Relaxed structures from a DFT study of the reaction Hf(NEtMe)4 → Hf(NEtMe)3* + NEtMe* (dissociative adsorption) on bare α-quartz SiO2(0001), closed by siloxane bridges

They can include metastable forms and reference structures, such as a clean host or a free molecule. Learned potentials proposed many of the starting structures, and made any amorphous part.

A slab (H14O77Si35), relaxed in r2SCAN+rVV10 with the first 56 atoms held:
126
Lattice="12.8783 0 0 -6.4392 11.153 0 0 0 30" pbc="T T F"
O 4.898 0.035 6
H 0.004 0.703 6.009
O 0.299 1.628 6
H 8.283 2.296 6.009
O 8.578 3.221 6
H 3.683 3.89 6.009
O 3.978 4.815 6
H -0.916 5.483 6.009
O -0.621 6.408 6
H 7.363 7.076 6.009
O 7.658 8.001 6
H 2.764 8.669 6.009
O 3.058 9.595 6
H -1.836 10.263 6.009
H 6.634 0.006 6.192
H 2.035 1.599 6.192
H 10.314 3.192 6.192
H 5.714 4.786 6.192
H 1.115 6.379 6.192
H -3.484 7.972 6.192
H 4.794 9.565 6.192
O 7.541 0.274 6.441
O 2.942 1.867 6.441
O -1.658 3.46 6.441
O 6.621 5.053 6.441
O 2.022 6.647 6.441
O -2.578 8.24 6.441
O 5.701 9.833 6.441
Si 4.106 0.968 7.098
Si -0.493 2.562 7.098
Si 7.786 4.155 7.098
Si 3.187 5.748 7.098
Si -1.413 7.341 7.098
Si 6.866 8.935 7.098
Si 2.267 10.528 7.098
O 9.677 0.513 7.697
O 5.077 2.107 7.697
O 0.478 3.7 7.697
O 8.757 5.293 7.697
O 4.157 6.887 7.697
O -0.442 8.48 7.697
O -5.042 10.073 7.697
O -0.869 1.538 8.291
O 7.41 3.131 8.291
O 2.81 4.724 8.291
O -1.789 6.317 8.291
O 6.49 7.911 8.291
O 1.891 9.504 8.291
O -2.709 11.097 8.291
Si 10.744 0.739 8.89
Si 6.144 2.333 8.89
Si 1.545 3.926 8.89
Si -3.054 5.519 8.89
Si 5.225 7.113 8.89
Si 0.625 8.706 8.89
Si -3.974 10.299 8.89
O 6.544 0.88 9.456
O 1.944 2.473 9.456
O 10.224 4.067 9.456
O 5.624 5.66 9.456
O 1.025 7.253 9.456
O -3.574 8.846 9.456
O 4.704 10.44 9.456
O 10.153 1.574 10.134
O 5.554 3.167 10.134
O 0.955 4.761 10.134
O -3.645 6.354 10.134
O 4.634 7.947 10.134
O 0.035 9.54 10.133
O -4.564 11.134 10.134
Si 1.862 1.481 10.718
Si 10.141 3.075 10.718
Si 5.541 4.668 10.718
Si 0.942 6.261 10.718
Si -3.657 7.854 10.718
Si 4.621 9.448 10.718
Si 0.022 11.041 10.718
O 7.704 0.243 11.688
O 0.549 1.586 11.667
O 3.105 1.837 11.688
O 8.828 3.18 11.667
O -1.494 3.43 11.688
O 4.229 4.773 11.667
O 6.785 5.023 11.688
O -0.37 6.367 11.667
O 2.185 6.617 11.688
O 7.908 7.96 11.667
O -2.414 8.21 11.688
O 3.309 9.553 11.667
O 5.865 9.803 11.688
O -1.291 11.147 11.667
Si 7.831 0.319 13.303
Si 0.507 1.434 13.292
Si 3.231 1.912 13.303
Si 8.786 3.027 13.292
Si -1.368 3.505 13.303
Si 4.186 4.62 13.292
Si 6.911 5.099 13.303
Si -0.413 6.214 13.292
Si 2.312 6.692 13.303
Si 7.866 7.807 13.292
Si -2.288 8.285 13.303
Si 3.266 9.4 13.292
Si 5.991 9.878 13.303
Si -1.333 10.993 13.292
O 8.862 1.476 13.706
O 4.263 3.069 13.707
O -0.337 4.662 13.707
O 7.942 6.255 13.706
O 3.343 7.849 13.707
O -1.256 9.442 13.706
O -5.856 11.035 13.707
O 3.759 0.496 13.853
O 6.377 0.599 13.933
O -0.84 2.089 13.854
O 1.778 2.192 13.933
O 7.439 3.682 13.854
O 10.056 3.785 13.933
O 2.84 5.276 13.854
O 5.457 5.378 13.933
O -1.76 6.869 13.854
O 0.858 6.972 13.933
O 6.519 8.462 13.854
O -3.742 8.565 13.933
O 1.92 10.055 13.854
O 4.537 10.158 13.933

A slab (C12H46HfN4O77Si35), relaxed in r2SCAN+rVV10 with the first 56 atoms held:
175
Lattice="12.8783 0 0 -6.4392 11.153 0 0 0 30" pbc="T T F"
O 4.898 0.035 6
H 0.004 0.703 6.009
O 0.299 1.628 6
H 8.283 2.296 6.009
O 8.578 3.221 6
H 3.683 3.89 6.009
O 3.978 4.815 6
H -0.916 5.483 6.009
O -0.621 6.408 6
H 7.363 7.076 6.009
O 7.658 8.001 6
H 2.764 8.669 6.009
O 3.058 9.595 6
H -1.836 10.263 6.009
H 6.634 0.006 6.192
H 2.035 1.599 6.192
H 10.314 3.192 6.192
H 5.714 4.786 6.192
H 1.115 6.379 6.192
H -3.484 7.972 6.192
H 4.794 9.565 6.192
O 7.541 0.274 6.441
O 2.942 1.867 6.441
O -1.658 3.46 6.441
O 6.621 5.053 6.441
O 2.022 6.647 6.441
O -2.578 8.24 6.441
O 5.701 9.833 6.441
Si 4.106 0.968 7.098
Si -0.493 2.562 7.098
Si 7.786 4.155 7.098
Si 3.187 5.748 7.098
Si -1.413 7.341 7.098
Si 6.866 8.935 7.098
Si 2.267 10.528 7.098
O 9.677 0.513 7.697
O 5.077 2.107 7.697
O 0.478 3.7 7.697
O 8.757 5.293 7.697
O 4.157 6.887 7.697
O -0.442 8.48 7.697
O -5.042 10.073 7.697
O -0.869 1.538 8.291
O 7.41 3.131 8.291
O 2.81 4.724 8.291
O -1.789 6.317 8.291
O 6.49 7.911 8.291
O 1.891 9.504 8.291
O -2.709 11.097 8.291
Si 10.744 0.739 8.89
Si 6.144 2.333 8.89
Si 1.545 3.926 8.89
Si -3.054 5.519 8.89
Si 5.225 7.113 8.89
Si 0.625 8.706 8.89
Si -3.974 10.299 8.89
O 6.543 0.88 9.456
O 1.945 2.474 9.458
O 10.224 4.066 9.454
O 5.624 5.66 9.457
O 1.024 7.253 9.455
O -3.573 8.847 9.458
O 4.711 10.44 9.453
O 10.153 1.573 10.134
O 5.554 3.168 10.133
O 0.948 4.76 10.131
O -3.644 6.354 10.134
O 4.634 7.949 10.133
O 0.036 9.541 10.134
O -4.566 11.134 10.132
Si 1.861 1.481 10.719
Si 10.142 3.074 10.716
Si 5.543 4.668 10.719
Si 0.938 6.26 10.716
Si -3.657 7.855 10.72
Si 4.625 9.45 10.715
Si 0.022 11.041 10.719
O 7.704 0.247 11.688
O 0.549 1.584 11.67
O 3.104 1.834 11.689
O 8.831 3.179 11.666
O -1.491 3.429 11.685
O 4.232 4.776 11.67
O 6.789 5.022 11.686
O -0.373 6.37 11.667
O 2.183 6.608 11.685
O 7.909 7.96 11.669
O -2.414 8.209 11.692
O 3.309 9.567 11.658
O 5.867 9.801 11.689
O -1.291 11.143 11.668
Si 7.831 0.32 13.303
Si 0.508 1.432 13.295
Si 3.23 1.912 13.304
Si 8.791 3.026 13.291
Si -1.365 3.505 13.3
Si 4.191 4.622 13.296
Si 6.916 5.097 13.301
Si -0.411 6.215 13.292
Si 2.313 6.692 13.299
Si 7.868 7.806 13.294
Si -2.288 8.284 13.308
Si 3.266 9.406 13.282
Si 5.992 9.878 13.304
Si -1.334 10.991 13.292
O 8.866 1.474 13.706
O 4.261 3.069 13.701
O -0.331 4.662 13.7
O 7.948 6.254 13.705
O 3.345 7.853 13.682
O -1.256 9.441 13.71
O -5.855 11.033 13.71
O 7.444 3.68 13.85
O 3.759 0.495 13.853
O 6.377 0.597 13.931
O -0.841 2.088 13.852
O 1.777 2.192 13.936
O 10.06 3.787 13.931
O 2.844 5.279 13.856
O 5.464 5.377 13.933
O -1.758 6.867 13.857
O 0.861 6.973 13.932
O 6.52 8.461 13.855
O -3.741 8.564 13.938
O 1.92 10.055 13.851
O 4.537 10.161 13.929
H 5.698 2.355 15.675
H 4.905 7.254 15.671
H 0.268 3.492 16.013
H 6.387 3.766 16.448
H 2.44 4.518 16.415
H 7.989 1.903 16.536
H 6.996 6.295 16.48
H 3.406 6.89 16.517
C 6.001 2.761 16.649
H 3.76 1.272 16.663
C 4.446 7.203 16.668
H 3.903 9.301 16.652
H 1.166 5.632 16.896
C 0.633 3.548 17.038
C 7.131 1.902 17.214
C 1.652 4.677 17.168
H 6.821 0.864 17.348
H 1.085 2.588 17.294
C 4.447 8.599 17.288
H 5.461 8.986 17.408
N 4.842 2.882 17.519
N 5.117 6.186 17.457
C 6.557 6.339 17.49
C 4.088 1.651 17.645
H -0.227 3.707 17.691
H 6.882 7.285 17.946
H 4.659 0.846 18.129
H 7.017 5.536 18.079
H 3.192 1.816 18.25
H 7.46 2.286 18.182
H 3.969 8.586 18.27
Hf 4.304 4.61 18.462
N 2.28 4.786 18.476
H 0.781 5.998 19.343
C 1.357 5.082 19.55
H 0.634 4.276 19.727
H 5.414 7.2 20.029
H 5.19 2.391 20.261
N 4.946 4.478 20.404
H 3.716 6.929 20.427
H 1.907 5.233 20.481
C 4.734 6.91 20.831
C 5.301 3.197 20.989
H 6.344 3.185 21.339
C 5.082 5.539 21.382
H 4.791 7.665 21.617
H 6.112 5.56 21.777
H 4.666 2.961 21.857
H 4.437 5.322 22.25

A slab (C12H46HfN4O77Si35), relaxed in r2SCAN+rVV10 with the first 56 atoms held:
175
Lattice="12.8783 0 0 -6.4392 11.153 0 0 0 30" pbc="T T F"
O 4.898 0.035 6
H 0.004 0.703 6.009
O 0.299 1.628 6
H 8.283 2.296 6.009
O 8.578 3.221 6
H 3.683 3.89 6.009
O 3.978 4.815 6
H -0.916 5.483 6.009
O -0.621 6.408 6
H 7.363 7.076 6.009
O 7.658 8.001 6
H 2.764 8.669 6.009
O 3.058 9.595 6
H -1.836 10.263 6.009
H 6.634 0.006 6.192
H 2.035 1.599 6.192
H 10.314 3.192 6.192
H 5.714 4.786 6.192
H 1.115 6.379 6.192
H -3.484 7.972 6.192
H 4.794 9.565 6.192
O 7.541 0.274 6.441
O 2.942 1.867 6.441
O -1.658 3.46 6.441
O 6.621 5.053 6.441
O 2.022 6.647 6.441
O -2.578 8.24 6.441
O 5.701 9.833 6.441
Si 4.106 0.968 7.098
Si -0.493 2.562 7.098
Si 7.786 4.155 7.098
Si 3.187 5.748 7.098
Si -1.413 7.341 7.098
Si 6.866 8.935 7.098
Si 2.267 10.528 7.098
O 9.677 0.513 7.697
O 5.077 2.107 7.697
O 0.478 3.7 7.697
O 8.757 5.293 7.697
O 4.157 6.887 7.697
O -0.442 8.48 7.697
O -5.042 10.073 7.697
O -0.869 1.538 8.291
O 7.41 3.131 8.291
O 2.81 4.724 8.291
O -1.789 6.317 8.291
O 6.49 7.911 8.291
O 1.891 9.504 8.291
O -2.709 11.097 8.291
Si 10.744 0.739 8.89
Si 6.144 2.333 8.89
Si 1.545 3.926 8.89
Si -3.054 5.519 8.89
Si 5.225 7.113 8.89
Si 0.625 8.706 8.89
Si -3.974 10.299 8.89
O 6.544 0.881 9.459
O 1.946 2.473 9.454
O 10.223 4.066 9.457
O 5.624 5.659 9.454
O 1.024 7.252 9.453
O -3.575 8.847 9.457
O 4.707 10.44 9.455
O 10.155 1.574 10.134
O 5.551 3.167 10.132
O 0.953 4.759 10.133
O -3.642 6.356 10.135
O 4.633 7.947 10.133
O 0.037 9.541 10.135
O -4.566 11.134 10.133
Si 1.861 1.482 10.716
Si 10.142 3.074 10.719
Si 5.539 4.667 10.715
Si 0.942 6.26 10.715
Si -3.657 7.856 10.721
Si 4.623 9.448 10.717
Si 0.023 11.041 10.721
O 7.704 0.245 11.693
O 0.548 1.59 11.664
O 3.106 1.836 11.684
O 8.829 3.176 11.668
O -1.495 3.432 11.69
O 4.227 4.773 11.664
O 6.784 5.022 11.684
O -0.37 6.365 11.665
O 2.185 6.615 11.684
O 7.911 7.961 11.673
O -2.414 8.217 11.69
O 3.309 9.56 11.663
O 5.866 9.799 11.688
O -1.289 11.144 11.671
Si 7.83 0.318 13.308
Si 0.506 1.436 13.289
Si 3.232 1.914 13.299
Si 8.785 3.024 13.292
Si -1.369 3.506 13.306
Si 4.185 4.621 13.289
Si 6.909 5.096 13.299
Si -0.41 6.213 13.289
Si 2.312 6.693 13.299
Si 7.866 7.805 13.298
Si -2.287 8.287 13.306
Si 3.268 9.403 13.288
Si 5.994 9.879 13.303
Si -1.333 10.994 13.296
O 8.862 1.474 13.712
O 4.264 3.07 13.704
O -0.337 4.663 13.709
O 7.942 6.251 13.701
O 3.347 7.849 13.693
O -1.259 9.443 13.715
O -5.852 11.037 13.7
O 7.434 3.677 13.846
O -1.757 6.869 13.846
O 3.758 0.498 13.853
O 6.377 0.598 13.939
O -0.841 2.089 13.855
O 1.777 2.198 13.926
O 10.054 3.784 13.935
O 2.838 5.276 13.851
O 5.456 5.379 13.93
O 0.859 6.974 13.931
O 6.522 8.465 13.858
O -3.74 8.561 13.941
O 1.921 10.054 13.855
O 4.538 10.163 13.929
H -3.305 5.817 15.696
H 2.119 0.42 15.957
H 4.619 8.352 15.978
H 7.256 4.948 16.2
H 5.572 6.905 16.225
H 3.176 6.376 16.463
H -4.291 9.203 16.538
C -3.219 6.203 16.719
H -2.737 7.182 16.667
C 4.929 7.624 16.742
C 1.917 0.131 16.988
H 0.835 0.094 17.133
H -2.812 9.968 17.095
H 9.05 3.571 17.279
C 7.536 5.132 17.251
H -2.535 5.535 17.264
C 3.694 6.898 17.271
C -3.901 9.921 17.279
N 8.365 6.322 17.353
H 4.835 10.204 17.434
H 2.325 0.906 17.639
H 7.436 3.028 17.736
H 2.983 7.588 17.73
C 8.145 3.854 17.821
H 6.584 5.326 17.774
N 5.707 8.301 17.764
H 3.979 6.159 18.024
C 5.067 9.507 18.255
Hf 7.524 7.76 18.522
N -4.16 9.399 18.613
H 4.126 9.306 18.788
H 8.401 3.981 18.874
H 5.725 10.032 18.956
H -2.46 10.242 19.538
H 2.497 0.032 19.747
H -3.289 5.886 19.694
C -3.55 10.162 19.674
N 7.207 7.094 20.432
H -2.929 7.405 20.524
H 5.192 7.698 20.484
H -3.735 9.677 20.634
C -3.305 6.387 20.664
C 5.924 7.177 21.104
H -2.611 5.863 21.324
H 5.517 6.178 21.328
C 8.175 6.397 21.259
H 7.846 5.358 21.439
H 6.003 7.713 22.061
H 8.212 6.872 22.253

A slab (C12H46HfN4O77Si35), relaxed in r2SCAN+rVV10 with the first 56 atoms held:
175
Lattice="12.8783 0 0 -6.4392 11.153 0 0 0 30" pbc="T T F"
O 4.898 0.035 6
H 0.004 0.703 6.009
O 0.299 1.628 6
H 8.283 2.296 6.009
O 8.578 3.221 6
H 3.683 3.89 6.009
O 3.978 4.815 6
H -0.916 5.483 6.009
O -0.621 6.408 6
H 7.363 7.076 6.009
O 7.658 8.001 6
H 2.764 8.669 6.009
O 3.058 9.595 6
H -1.836 10.263 6.009
H 6.634 0.006 6.192
H 2.035 1.599 6.192
H 10.314 3.192 6.192
H 5.714 4.786 6.192
H 1.115 6.379 6.192
H -3.484 7.972 6.192
H 4.794 9.565 6.192
O 7.541 0.274 6.441
O 2.942 1.867 6.441
O -1.658 3.46 6.441
O 6.621 5.053 6.441
O 2.022 6.647 6.441
O -2.578 8.24 6.441
O 5.701 9.833 6.441
Si 4.106 0.968 7.098
Si -0.493 2.562 7.098
Si 7.786 4.155 7.098
Si 3.187 5.748 7.098
Si -1.413 7.341 7.098
Si 6.866 8.935 7.098
Si 2.267 10.528 7.098
O 9.677 0.513 7.697
O 5.077 2.107 7.697
O 0.478 3.7 7.697
O 8.757 5.293 7.697
O 4.157 6.887 7.697
O -0.442 8.48 7.697
O -5.042 10.073 7.697
O -0.869 1.538 8.291
O 7.41 3.131 8.291
O 2.81 4.724 8.291
O -1.789 6.317 8.291
O 6.49 7.911 8.291
O 1.891 9.504 8.291
O -2.709 11.097 8.291
Si 10.744 0.739 8.89
Si 6.144 2.333 8.89
Si 1.545 3.926 8.89
Si -3.054 5.519 8.89
Si 5.225 7.113 8.89
Si 0.625 8.706 8.89
Si -3.974 10.299 8.89
O 6.544 0.88 9.458
O 1.944 2.473 9.455
O 10.223 4.067 9.457
O 5.623 5.659 9.454
O 1.024 7.252 9.453
O -3.576 8.846 9.456
O 4.708 10.44 9.455
O 10.154 1.574 10.134
O 5.553 3.167 10.133
O 0.953 4.759 10.133
O -3.642 6.355 10.135
O 4.635 7.948 10.134
O 0.037 9.541 10.135
O -4.565 11.133 10.134
Si 1.86 1.481 10.717
Si 10.141 3.074 10.718
Si 5.54 4.667 10.716
Si 0.941 6.26 10.714
Si -3.657 7.856 10.719
Si 4.624 9.449 10.718
Si 0.022 11.041 10.72
O 7.703 0.246 11.692
O 0.548 1.585 11.667
O 3.105 1.837 11.685
O 8.829 3.178 11.668
O -1.495 3.43 11.69
O 4.227 4.773 11.665
O 6.784 5.023 11.685
O -0.371 6.365 11.663
O 2.184 6.613 11.684
O 7.91 7.959 11.67
O -2.413 8.218 11.687
O 3.31 9.562 11.664
O 5.866 9.802 11.691
O -1.29 11.145 11.67
Si 7.83 0.319 13.307
Si 0.506 1.434 13.293
Si 3.231 1.914 13.3
Si 8.785 3.024 13.292
Si -1.369 3.505 13.305
Si 4.185 4.62 13.289
Si 6.909 5.097 13.3
Si -0.411 6.213 13.288
Si 2.31 6.692 13.299
Si 7.867 7.804 13.296
Si -2.287 8.288 13.303
Si 3.266 9.403 13.288
Si 5.993 9.878 13.306
Si -1.333 10.994 13.296
O 8.862 1.474 13.711
O 4.263 3.069 13.705
O -0.338 4.662 13.708
O 7.942 6.251 13.703
O 3.343 7.849 13.691
O -1.258 9.443 13.714
O -5.855 11.036 13.709
O 7.434 3.677 13.847
O -1.758 6.87 13.843
O 3.757 0.497 13.853
O 6.376 0.599 13.938
O -0.841 2.089 13.856
O 1.777 2.196 13.928
O 10.054 3.784 13.935
O 2.838 5.275 13.851
O 5.456 5.378 13.93
O 0.858 6.972 13.931
O 6.522 8.463 13.856
O -3.74 8.563 13.935
O 1.919 10.055 13.854
O 4.537 10.158 13.933
H -3.271 5.834 15.689
H 4.797 7.828 15.769
H 2.167 0.536 16.027
H 7.452 4.72 16.341
H 5.654 6.46 16.438
H -4.434 9.282 16.458
H 3.241 6.039 16.552
H -2.785 7.26 16.616
C -3.155 6.235 16.703
C 5.001 7.296 16.709
H 4.847 9.964 16.914
C 1.988 0.191 17.045
H -2.864 9.886 16.964
H 0.915 0.242 17.245
H 9.444 3.548 17.232
H -2.367 5.65 17.197
C -3.94 9.916 17.212
C 3.691 6.739 17.263
C 7.78 4.939 17.373
N 8.471 6.217 17.427
H 2.962 7.529 17.453
N 5.721 8.168 17.623
H 2.495 0.877 17.725
H 7.972 2.85 17.906
C 8.59 3.75 17.882
C 5.048 9.43 17.857
H 6.857 5.017 17.969
H 3.867 6.207 18.201
H 4.086 9.312 18.375
Hf 7.521 7.691 18.465
N -4.167 9.333 18.526
H 5.669 10.081 18.479
H 8.967 3.939 18.889
H -2.383 10.068 19.382
C -3.46 9.994 19.599
H -3.824 11.013 19.788
N 7.198 7.094 20.385
H 9.034 6.124 20.454
H -3.579 9.428 20.524
H 7.234 4.352 20.576
H 5.428 8.184 20.65
C 8.148 6.248 21.089
C 6.044 7.455 21.183
H 5.397 6.599 21.415
C 7.612 4.867 21.462
H 8.401 4.256 21.905
H 8.493 6.757 22.005
H 6.345 7.908 22.14
H 6.8 4.934 22.187

A slab (C12H46HfN4O77Si35), relaxed in r2SCAN+rVV10 with the first 56 atoms held:
175
Lattice="12.8783 0 0 -6.4392 11.153 0 0 0 30" pbc="T T F"
O 4.898 0.035 6
H 0.004 0.703 6.009
O 0.299 1.628 6
H 8.283 2.296 6.009
O 8.578 3.222 6
H 3.683 3.89 6.009
O 3.978 4.815 6
H -0.916 5.483 6.009
O -0.621 6.408 6
H 7.363 7.076 6.009
O 7.658 8.001 6
H 2.764 8.669 6.009
O 3.058 9.595 6
H -1.836 10.263 6.009
H 6.634 0.006 6.192
H 2.035 1.599 6.192
H 10.314 3.192 6.192
H 5.714 4.786 6.192
H 1.115 6.379 6.192
H -3.484 7.972 6.192
H 4.794 9.565 6.192
O 7.541 0.274 6.441
O 2.942 1.867 6.441
O -1.658 3.46 6.441
O 6.621 5.054 6.441
O 2.022 6.647 6.441
O -2.578 8.24 6.441
O 5.701 9.833 6.441
Si 4.106 0.968 7.098
Si -0.493 2.562 7.098
Si 7.786 4.155 7.098
Si 3.186 5.748 7.098
Si -1.413 7.342 7.098
Si 6.866 8.935 7.098
Si 2.267 10.528 7.098
O 9.677 0.514 7.697
O 5.077 2.107 7.697
O 0.478 3.7 7.697
O 8.757 5.293 7.697
O 4.157 6.887 7.697
O -0.442 8.48 7.697
O -5.042 10.073 7.697
O -0.869 1.538 8.291
O 7.41 3.131 8.291
O 2.81 4.724 8.291
O -1.789 6.317 8.291
O 6.49 7.911 8.291
O 1.891 9.504 8.291
O -2.709 11.097 8.291
Si 10.744 0.739 8.89
Si 6.144 2.333 8.89
Si 1.545 3.926 8.89
Si -3.054 5.519 8.89
Si 5.224 7.113 8.89
Si 0.625 8.706 8.89
Si -3.974 10.299 8.89
O 6.542 0.881 9.46
O 1.955 2.475 9.452
O 10.223 4.065 9.454
O 5.622 5.66 9.457
O 1.025 7.254 9.459
O -3.574 8.848 9.461
O 4.7 10.437 9.452
O 10.159 1.573 10.137
O 5.553 3.168 10.133
O 0.955 4.76 10.135
O -3.641 6.355 10.136
O 4.623 7.944 10.13
O 0.035 9.541 10.134
O -4.565 11.136 10.133
Si 1.866 1.485 10.714
Si 10.143 3.075 10.717
Si 5.539 4.668 10.718
Si 0.944 6.26 10.719
Si -3.654 7.855 10.723
Si 4.613 9.444 10.712
Si 0.021 11.041 10.721
O 7.703 0.243 11.692
O 0.549 1.608 11.654
O 3.107 1.832 11.691
O 8.829 3.177 11.664
O -1.495 3.437 11.689
O 4.229 4.77 11.671
O 6.784 5.026 11.686
O -0.367 6.363 11.67
O 2.188 6.614 11.691
O 7.916 7.962 11.676
O -2.409 8.212 11.693
O 3.302 9.553 11.663
O 5.861 9.788 11.677
O -1.29 11.143 11.673
Si 7.831 0.317 13.307
Si 0.507 1.438 13.277
Si 3.231 1.909 13.307
Si 8.785 3.022 13.288
Si -1.368 3.505 13.304
Si 4.187 4.618 13.297
Si 6.91 5.099 13.301
Si -0.408 6.211 13.295
Si 2.315 6.692 13.306
Si 7.871 7.809 13.303
Si -2.284 8.285 13.308
Si 3.267 9.401 13.288
Si 5.993 9.877 13.29
Si -1.331 10.992 13.298
O 8.864 1.473 13.708
O 4.261 3.067 13.713
O -0.337 4.66 13.714
O 7.94 6.255 13.706
O 3.348 7.85 13.704
O -1.253 9.441 13.716
O -5.846 11.034 13.663
O -0.841 2.085 13.847
O 7.436 3.678 13.843
O 3.76 0.494 13.859
O 6.378 0.597 13.939
O 1.775 2.188 13.933
O 10.055 3.78 13.932
O 2.843 5.277 13.86
O 5.458 5.377 13.936
O -1.754 6.868 13.853
O 0.862 6.97 13.937
O 6.522 8.467 13.856
O -3.736 8.564 13.944
O 1.921 10.053 13.856
O 4.54 10.164 13.921
H 9.427 5.574 15.657
H -4.504 10.845 15.868
H 5.988 7.131 16.175
H 7.419 4.548 16.34
H 4.563 8.163 16.332
H 6.017 10.025 16.304
H -0.292 0.636 16.394
H -2.879 7.028 16.442
C -3.269 6.025 16.641
H -2.498 9.484 16.611
H -1.279 5.176 16.771
C 5.147 7.376 16.833
H 4.509 6.48 16.89
C -4.904 10.745 16.888
C 6.462 10.853 16.861
C 7.588 4.915 17.364
C -2.197 5.213 17.364
N 8.353 6.146 17.365
H 1.948 0.442 17.458
H 10.359 4.184 17.535
N -4.445 9.505 17.475
C -2.999 9.477 17.592
H 6.607 5.071 17.822
H 8.073 4.101 17.921
H 6.048 10.82 17.872
N 5.61 7.799 18.145
H -2.66 8.575 18.121
H -2.622 10.337 18.166
H -1.96 5.659 18.333
Hf 7.641 7.824 18.303
H 3.872 8.902 18.499
C 4.492 8.139 19
H 3.835 7.261 19.124
H 8.61 5.217 19.952
H -4.455 10.022 20.132
H 6.903 5.517 20.311
N 8.178 7.935 20.278
H 5.525 9.553 20.27
C 4.912 8.653 20.363
C 7.913 5.519 20.735
H 5.5 7.909 20.902
C -4.397 9.224 20.875
H 4.033 8.902 20.961
C 8.267 6.89 21.278
H -3.387 9.242 21.312
H 7.94 4.77 21.528
H -3.597 6.862 21.71
H -5.102 9.467 21.685
H 7.595 7.133 22.119

A slab (C12H46HfN4O77Si35), relaxed in r2SCAN+rVV10 with the first 56 atoms held:
175
Lattice="12.8783 0 0 -6.4392 11.153 0 0 0 30" pbc="T T F"
O 4.898 0.035 6
H 0.004 0.703 6.009
O 0.299 1.628 6
H 8.283 2.296 6.009
O 8.578 3.221 6
H 3.683 3.89 6.009
O 3.978 4.815 6
H -0.916 5.483 6.009
O -0.621 6.408 6
H 7.363 7.076 6.009
O 7.658 8.001 6
H 2.764 8.669 6.009
O 3.058 9.595 6
H -1.836 10.263 6.009
H 6.634 0.006 6.192
H 2.035 1.599 6.192
H 10.314 3.192 6.192
H 5.714 4.786 6.192
H 1.115 6.379 6.192
H -3.484 7.972 6.192
H 4.794 9.565 6.192
O 7.541 0.274 6.441
O 2.942 1.867 6.441
O -1.658 3.46 6.441
O 6.621 5.053 6.441
O 2.022 6.647 6.441
O -2.578 8.24 6.441
O 5.701 9.833 6.441
Si 4.106 0.968 7.098
Si -0.493 2.562 7.098
Si 7.786 4.155 7.098
Si 3.187 5.748 7.098
Si -1.413 7.341 7.098
Si 6.866 8.935 7.098
Si 2.267 10.528 7.098
O 9.677 0.513 7.697
O 5.077 2.107 7.697
O 0.478 3.7 7.697
O 8.757 5.293 7.697
O 4.157 6.887 7.697
O -0.442 8.48 7.697
O -5.042 10.073 7.697
O -0.869 1.538 8.291
O 7.41 3.131 8.291
O 2.81 4.724 8.291
O -1.789 6.317 8.291
O 6.49 7.911 8.291
O 1.891 9.504 8.291
O -2.709 11.097 8.291
Si 10.744 0.739 8.89
Si 6.144 2.333 8.89
Si 1.545 3.926 8.89
Si -3.054 5.519 8.89
Si 5.225 7.113 8.89
Si 0.625 8.706 8.89
Si -3.974 10.299 8.89
O 5.611 5.625 9.333
O 1.998 2.494 9.439
O 10.345 4.069 9.374
O 0.981 7.228 9.403
O 6.544 0.886 9.46
O 4.854 10.482 9.462
O -3.875 8.817 9.638
O 5.286 3.098 10.006
O 2.002 0.049 10.148
O 10.106 1.576 10.103
O 4.644 7.969 10.134
O 1.027 4.785 10.172
O -3.548 6.323 10.191
O 0.125 9.559 10.175
Si 5.347 4.597 10.533
Si 10.215 3.091 10.64
Si 2.009 1.544 10.731
Si 0.908 6.304 10.715
Si 4.802 9.474 10.717
Si 0.069 11.074 10.746
Si -4.065 7.716 10.84
O 6.665 4.665 11.437
O 8.906 3.404 11.511
O 4.073 4.987 11.458
O 7.402 7.177 11.522
O -1.422 3.298 11.646
O -0.454 6.374 11.609
O 7.72 0.452 11.682
O 0.707 1.636 11.685
O 3.251 1.985 11.684
O 2.056 6.9 11.703
O 6.127 9.607 11.654
O 3.54 9.834 11.663
O -1.233 11.105 11.713
O -3.28 8.294 12.129
Si 7.006 5.889 12.441
Si 8.673 3.67 13.091
Si 4.273 5.12 13.082
Si -0.542 6.19 13.232
Si 7.807 0.844 13.259
Si 0.704 1.416 13.297
Si 3.419 2.225 13.285
Si -1.335 3.368 13.264
O 8.169 5.197 13.345
O 5.633 5.989 13.319
Si 2.151 7.138 13.309
Si 6.336 9.726 13.269
Si 3.428 9.936 13.281
Si -1.299 10.957 13.338
O 7.73 2.436 13.575
O 4.246 3.58 13.622
O -0.419 4.635 13.643
Si -2.669 8.219 13.628
O -5.58 10.991 13.603
O 9.169 0.154 13.772
O -0.683 2.013 13.849
O 3.123 5.956 13.835
O -1.918 6.796 13.763
O 2.652 8.601 13.751
O -1.65 9.459 13.756
O 4.128 0.918 13.904
O 1.933 2.259 13.937
O 10.071 3.531 13.893
O 0.684 6.959 13.945
O 6.92 8.387 13.923
O 4.89 9.989 13.936
O 6.575 0.129 14.004
O -3.627 8.312 14.902
Si 7.699 8.211 15.368
H 5.845 4.55 15.556
H 10.694 1.35 15.85
N 7.404 6.687 16.036
H 5.357 7.043 16.009
H 2.776 0.395 16.076
H -3.459 6.133 16.136
H 8.297 4.782 16.232
H -0.416 3.066 16.275
O 7.266 9.427 16.311
H -1.205 11.136 16.287
H 4.599 10.051 16.428
C 5.652 4.982 16.539
C 8.456 5.821 16.538
C 6.071 6.445 16.587
H 2.948 10.597 16.656
H 4.586 4.89 16.753
C 10.851 1.015 16.885
H 3.59 1.713 16.898
C 3.301 0.655 17.004
C 3.969 10.72 17.023
H -2.157 9.882 17.098
C -1.889 10.94 17.114
N -0.637 1.208 17.273
C -0.274 2.614 17.266
H 6.191 4.384 17.275
H 10.208 1.65 17.516
H 0.772 2.742 17.546
H 8.514 5.841 17.636
H 6.009 6.802 17.628
Hf -5.843 10.807 17.724
H -0.892 3.186 17.973
H -1.345 11.143 18.037
N 2.378 0.507 18.122
H 3.991 10.389 18.064
H 7.726 8.467 18.927
H 3.14 2.113 19.254
C 2.871 1.051 19.368
N 6.432 10.009 19.482
H 3.76 0.529 19.744
C 7.117 8.761 19.797
H 6.38 7.951 19.928
H 11.339 0.127 20.104
H 2.1 0.982 20.137
C 5.426 10.387 20.447
H 4.683 9.587 20.59
H -4.099 9.606 20.889
C -4.852 8.827 21.02
H -4.341 7.874 21.169
H 5.85 10.617 21.433
H 7.461 9.045 21.927
